Relaxed surfaces of MoWB8 (P-6m2)

Miller indices refer to the conventional cell with roughly a = 2.9 Å, c = 11.0 Å. A slab's termination, or an adsorbate's site, needn't be the most stable one. Unless it was free, the lattice is the bulk crystal's, which may come from another functional.

A (10-10) slab (32 B, 4 Mo and 4 W atoms), relaxed in r2SCAN with the first 20 atoms held:
40
Lattice="2.949 0 0 0 10.9468 0 0 0 23.2529" pbc="T T F"
B 1.474 1.574 6.238
B 1.474 3.223 6.201
W 1.474 5.473 6.232
B 1.474 7.724 6.201
B 1.474 9.373 6.238
Mo 0 0 6.943
B 0 3.969 6.93
B 0 6.978 6.93
B 0 2.259 6.971
B 0 8.687 6.971
B 0 1.513 8.674
B 0 3.23 8.674
W 0 5.473 8.674
B 0 7.716 8.674
B 0 9.434 8.674
Mo 1.474 0 9.525
B 1.474 2.234 9.525
B 1.474 3.951 9.525
B 1.474 6.995 9.525
B 1.474 8.713 9.525
B 1.474 1.516 11.23
B 1.474 3.23 11.235
B 1.474 7.716 11.235
B 1.474 9.431 11.23
W 1.474 5.473 11.254
Mo 0 0 12.105
B 0 2.246 12.068
B 0 3.954 12.095
B 0 6.992 12.095
B 0 8.701 12.068
B 0 1.498 13.832
B 0 3.213 13.791
W 0 5.473 13.821
B 0 7.734 13.791
B 0 9.449 13.832
B 1.474 3.896 14.539
B 1.474 7.051 14.539
Mo 1.474 0 14.553
B 1.474 2.251 14.551
B 1.474 8.696 14.551

A (10-10) slab (32 B, 4 Mo and 4 W atoms), relaxed in r2SCAN with the first 20 atoms held:
40
Lattice="2.949 0 0 0 10.9468 0 0 0 23.2529" pbc="T T F"
Mo 1.474 0 6.214
B 1.474 2.249 6.212
B 1.474 3.896 6.231
B 1.474 7.051 6.231
B 1.474 8.698 6.212
B 0 1.496 6.933
W 0 5.473 6.949
B 0 9.451 6.933
B 0 3.213 6.974
B 0 7.734 6.974
Mo 0 0 8.674
B 0 2.234 8.674
B 0 3.951 8.674
B 0 6.995 8.674
B 0 8.713 8.674
B 1.474 1.513 9.525
B 1.474 3.23 9.525
W 1.474 5.473 9.525
B 1.474 7.716 9.525
B 1.474 9.434 9.525
B 1.474 2.237 11.232
B 1.474 3.946 11.225
B 1.474 7 11.225
B 1.474 8.71 11.232
Mo 1.474 0 11.263
B 0 1.511 12.1
B 0 3.218 12.062
W 0 5.473 12.095
B 0 7.729 12.062
B 0 9.435 12.1
Mo 0 0 13.828
B 0 2.261 13.793
B 0 3.967 13.828
B 0 6.979 13.828
B 0 8.686 13.793
B 1.474 1.576 14.53
W 1.474 5.473 14.525
B 1.474 9.37 14.53
B 1.474 3.223 14.555
B 1.474 7.723 14.555

A (10-10) slab with H2O added as an adsorbate (96 B, 2 H, 12 Mo, 1 O and 12 W atoms), relaxed in r2SCAN with the first 60 atoms held:
123
Lattice="8.8469 0 0 0 10.9468 0 0 0 23.2529" pbc="T T F"
B 1.474 1.574 6.238
B 4.423 1.574 6.238
B 7.372 1.574 6.238
B 1.474 3.223 6.201
B 4.423 3.223 6.201
B 7.372 3.223 6.201
W 1.474 5.473 6.232
W 4.423 5.473 6.232
W 7.372 5.473 6.232
B 1.474 7.724 6.201
B 4.423 7.724 6.201
B 7.372 7.724 6.201
B 1.474 9.373 6.238
B 4.423 9.373 6.238
B 7.372 9.373 6.238
Mo 0 0 6.943
Mo 2.949 0 6.943
Mo 5.898 0 6.943
B 0 3.969 6.93
B 2.949 3.969 6.93
B 5.898 3.969 6.93
B 0 6.978 6.93
B 2.949 6.978 6.93
B 5.898 6.978 6.93
B 0 2.259 6.971
B 2.949 2.259 6.971
B 5.898 2.259 6.971
B 0 8.687 6.971
B 2.949 8.687 6.971
B 5.898 8.687 6.971
B 0 1.513 8.674
B 2.949 1.513 8.674
B 5.898 1.513 8.674
B 0 3.23 8.674
B 2.949 3.23 8.674
B 5.898 3.23 8.674
W 0 5.473 8.674
W 2.949 5.473 8.674
W 5.898 5.473 8.674
B 0 7.716 8.674
B 2.949 7.716 8.674
B 5.898 7.716 8.674
B 0 9.434 8.674
B 2.949 9.434 8.674
B 5.898 9.434 8.674
Mo 1.474 0 9.525
Mo 4.423 0 9.525
Mo 7.372 0 9.525
B 1.474 2.234 9.525
B 4.423 2.234 9.525
B 7.372 2.234 9.525
B 1.474 3.951 9.525
B 4.423 3.951 9.525
B 7.372 3.951 9.525
B 1.474 6.995 9.525
B 4.423 6.995 9.525
B 7.372 6.995 9.525
B 1.474 8.713 9.525
B 4.423 8.713 9.525
B 7.372 8.713 9.525
B 1.474 1.516 11.229
B 4.424 1.516 11.229
B 7.372 1.52 11.226
B 1.473 3.231 11.236
B 4.425 3.231 11.236
B 7.372 3.232 11.234
B 1.473 7.716 11.237
B 4.425 7.716 11.237
B 7.372 7.715 11.234
B 1.474 9.431 11.229
B 4.424 9.431 11.229
B 7.372 9.426 11.226
W 1.474 5.473 11.252
W 4.423 5.473 11.252
W 7.372 5.473 11.255
Mo 2.949 0 12.104
Mo 5.902 0 12.085
Mo 8.843 0 12.085
B 0.005 2.245 12.063
B 2.949 2.241 12.074
B 5.893 2.245 12.063
B 0.001 3.955 12.096
B 2.949 3.955 12.094
B 5.897 3.955 12.096
B 0.001 6.992 12.096
B 2.949 6.992 12.094
B 5.897 6.992 12.096
B 0.005 8.702 12.063
B 2.949 8.706 12.074
B 5.893 8.702 12.063
B 0.017 1.497 13.819
B 2.949 1.501 13.804
B 5.881 1.497 13.82
B 0.005 3.212 13.789
B 2.949 3.219 13.807
B 5.893 3.212 13.789
W 0 5.473 13.824
W 2.949 5.473 13.816
W 5.898 5.473 13.824
B 0.005 7.735 13.789
B 2.949 7.728 13.807
B 5.893 7.735 13.789
B 0.016 9.45 13.82
B 2.949 9.446 13.804
B 5.882 9.45 13.82
Mo 7.372 0 14.493
B 7.372 2.242 14.54
B 1.472 3.902 14.544
B 4.426 3.902 14.544
B 7.372 3.887 14.537
B 1.472 7.045 14.544
B 4.425 7.045 14.545
B 7.372 7.06 14.538
B 7.372 8.704 14.541
Mo 1.47 0 14.599
Mo 4.428 0 14.599
B 1.472 2.253 14.57
B 4.426 2.253 14.57
B 1.472 8.694 14.57
B 4.426 8.694 14.57
O 2.948 10.943 16.443
H 2.947 0.791 16.991
H 2.947 10.143 16.984

A (10-10) slab with NH3 added as an adsorbate (96 B, 3 H, 12 Mo, 1 N and 12 W atoms), relaxed in r2SCAN with the first 60 atoms held:
124
Lattice="8.8469 0 0 0 10.9468 0 0 0 23.2529" pbc="T T F"
Mo 1.474 0 6.214
Mo 4.423 0 6.214
Mo 7.372 0 6.214
B 1.474 2.249 6.212
B 4.423 2.249 6.212
B 7.372 2.249 6.212
B 1.474 3.896 6.231
B 4.423 3.896 6.231
B 7.372 3.896 6.231
B 1.474 7.051 6.231
B 4.423 7.051 6.231
B 7.372 7.051 6.231
B 1.474 8.698 6.212
B 4.423 8.698 6.212
B 7.372 8.698 6.212
B 0 1.496 6.933
B 2.949 1.496 6.933
B 5.898 1.496 6.933
W 0 5.473 6.949
W 2.949 5.473 6.949
W 5.898 5.473 6.949
B 0 9.451 6.933
B 2.949 9.451 6.933
B 5.898 9.451 6.933
B 0 3.213 6.974
B 2.949 3.213 6.974
B 5.898 3.213 6.974
B 0 7.734 6.974
B 2.949 7.734 6.974
B 5.898 7.734 6.974
Mo 0 0 8.674
Mo 2.949 0 8.674
Mo 5.898 0 8.674
B 0 2.234 8.674
B 2.949 2.234 8.674
B 5.898 2.234 8.674
B 0 3.951 8.674
B 2.949 3.951 8.674
B 5.898 3.951 8.674
B 0 6.995 8.674
B 2.949 6.995 8.674
B 5.898 6.995 8.674
B 0 8.713 8.674
B 2.949 8.713 8.674
B 5.898 8.713 8.674
B 1.474 1.513 9.525
B 4.423 1.513 9.525
B 7.372 1.513 9.525
B 1.474 3.23 9.525
B 4.423 3.23 9.525
B 7.372 3.23 9.525
W 1.474 5.473 9.525
W 4.423 5.473 9.525
W 7.372 5.473 9.525
B 1.474 7.716 9.525
B 4.423 7.716 9.525
B 7.372 7.716 9.525
B 1.474 9.434 9.525
B 4.423 9.434 9.525
B 7.372 9.434 9.525
B 1.473 2.236 11.231
B 4.422 2.237 11.229
B 7.373 2.237 11.232
B 1.474 3.945 11.222
B 4.422 3.948 11.231
B 7.37 3.947 11.225
B 1.474 7.002 11.222
B 4.422 6.999 11.231
B 7.37 7 11.225
B 1.473 8.71 11.231
B 4.422 8.709 11.229
B 7.373 8.71 11.232
Mo 1.475 0 11.263
Mo 4.423 0 11.263
Mo 7.372 0 11.263
B 0 1.509 12.098
B 2.948 1.513 12.099
B 5.899 1.513 12.1
B 0 3.216 12.059
B 2.951 3.22 12.059
B 5.895 3.22 12.063
W 0 5.473 12.086
W 2.943 5.473 12.087
W 5.897 5.473 12.099
B 0 7.731 12.059
B 2.951 7.727 12.059
B 5.895 7.727 12.063
B 0 9.438 12.098
B 2.948 9.434 12.099
B 5.899 9.434 12.1
Mo 0.001 0 13.828
Mo 2.946 0 13.829
Mo 5.905 0 13.825
B 0 2.258 13.789
B 2.954 2.265 13.786
B 5.893 2.263 13.793
B 0.003 3.962 13.813
B 2.961 3.975 13.827
B 5.893 3.975 13.838
B 0.003 6.985 13.813
B 2.961 6.972 13.827
B 5.893 6.972 13.838
B 0 8.689 13.789
B 2.954 8.682 13.786
B 5.893 8.684 13.793
B 1.476 1.583 14.534
B 4.423 1.568 14.535
B 7.374 1.579 14.532
B 4.42 3.205 14.549
W 1.466 5.473 14.509
W 7.392 5.473 14.509
B 4.42 7.742 14.549
B 1.476 9.364 14.534
B 4.423 9.379 14.535
B 7.374 9.368 14.532
B 1.481 3.23 14.559
B 7.376 3.229 14.564
W 4.425 5.473 14.609
B 1.481 7.717 14.559
B 7.376 7.718 14.564
N 4.643 5.473 16.861
H 5.141 4.649 17.18
H 5.141 6.298 17.18
H 3.729 5.473 17.301

A (10-10) slab with NH3 added as an adsorbate (96 B, 3 H, 12 Mo, 1 N and 12 W atoms), relaxed in r2SCAN with the first 60 atoms held:
124
Lattice="8.8469 0 0 0 10.9468 0 0 0 23.2529" pbc="T T F"
B 1.474 1.574 6.238
B 4.423 1.574 6.238
B 7.372 1.574 6.238
B 1.474 3.223 6.201
B 4.423 3.223 6.201
B 7.372 3.223 6.201
W 1.474 5.473 6.232
W 4.423 5.473 6.232
W 7.372 5.473 6.232
B 1.474 7.724 6.201
B 4.423 7.724 6.201
B 7.372 7.724 6.201
B 1.474 9.373 6.238
B 4.423 9.373 6.238
B 7.372 9.373 6.238
Mo 0 0 6.943
Mo 2.949 0 6.943
Mo 5.898 0 6.943
B 0 3.969 6.93
B 2.949 3.969 6.93
B 5.898 3.969 6.93
B 0 6.978 6.93
B 2.949 6.978 6.93
B 5.898 6.978 6.93
B 0 2.259 6.971
B 2.949 2.259 6.971
B 5.898 2.259 6.971
B 0 8.687 6.971
B 2.949 8.687 6.971
B 5.898 8.687 6.971
B 0 1.513 8.674
B 2.949 1.513 8.674
B 5.898 1.513 8.674
B 0 3.23 8.674
B 2.949 3.23 8.674
B 5.898 3.23 8.674
W 0 5.473 8.674
W 2.949 5.473 8.674
W 5.898 5.473 8.674
B 0 7.716 8.674
B 2.949 7.716 8.674
B 5.898 7.716 8.674
B 0 9.434 8.674
B 2.949 9.434 8.674
B 5.898 9.434 8.674
Mo 1.474 0 9.525
Mo 4.423 0 9.525
Mo 7.372 0 9.525
B 1.474 2.234 9.525
B 4.423 2.234 9.525
B 7.372 2.234 9.525
B 1.474 3.951 9.525
B 4.423 3.951 9.525
B 7.372 3.951 9.525
B 1.474 6.995 9.525
B 4.423 6.995 9.525
B 7.372 6.995 9.525
B 1.474 8.713 9.525
B 4.423 8.713 9.525
B 7.372 8.713 9.525
B 1.471 1.515 11.232
B 4.421 1.516 11.23
B 7.37 1.52 11.226
B 1.472 3.231 11.233
B 4.424 3.23 11.235
B 7.371 3.231 11.233
B 1.472 7.716 11.233
B 4.424 7.717 11.235
B 7.371 7.716 11.233
B 1.471 9.432 11.232
B 4.421 9.431 11.23
B 7.37 9.427 11.226
W 1.474 5.473 11.252
W 4.423 5.473 11.253
W 7.372 5.473 11.254
Mo 2.945 0 12.109
Mo 5.898 0 12.095
Mo 8.838 0 12.082
B 0.002 2.243 12.062
B 2.945 2.243 12.073
B 5.897 2.247 12.064
B 0 3.953 12.093
B 2.948 3.954 12.093
B 5.897 3.956 12.094
B 0 6.994 12.093
B 2.948 6.993 12.093
B 5.897 6.991 12.094
B 0.002 8.704 12.062
B 2.945 8.704 12.073
B 5.897 8.699 12.064
B 0.018 1.493 13.821
B 2.948 1.495 13.831
B 5.902 1.503 13.82
B 0.005 3.21 13.783
B 2.946 3.215 13.797
B 5.898 3.214 13.786
W -0.001 5.473 13.821
W 2.955 5.473 13.814
W 5.899 5.473 13.822
B 0.005 7.737 13.783
B 2.946 7.732 13.797
B 5.898 7.733 13.786
B 5.902 9.444 13.82
B 0.018 9.454 13.821
B 2.948 9.452 13.831
Mo 4.442 0 14.532
Mo 7.371 0 14.518
B 7.384 2.243 14.548
B 1.473 3.903 14.541
B 4.427 3.896 14.536
B 7.374 3.889 14.538
B 1.473 7.043 14.541
B 4.427 7.051 14.536
B 7.374 7.058 14.538
B 7.384 8.703 14.548
Mo 1.483 0 14.633
B 4.431 2.246 14.559
B 1.47 2.262 14.554
B 1.47 8.684 14.554
B 4.431 8.701 14.559
N 2.079 0 16.829
H 2.602 0.828 17.097
H 2.602 10.119 17.097
H 1.215 0 17.364
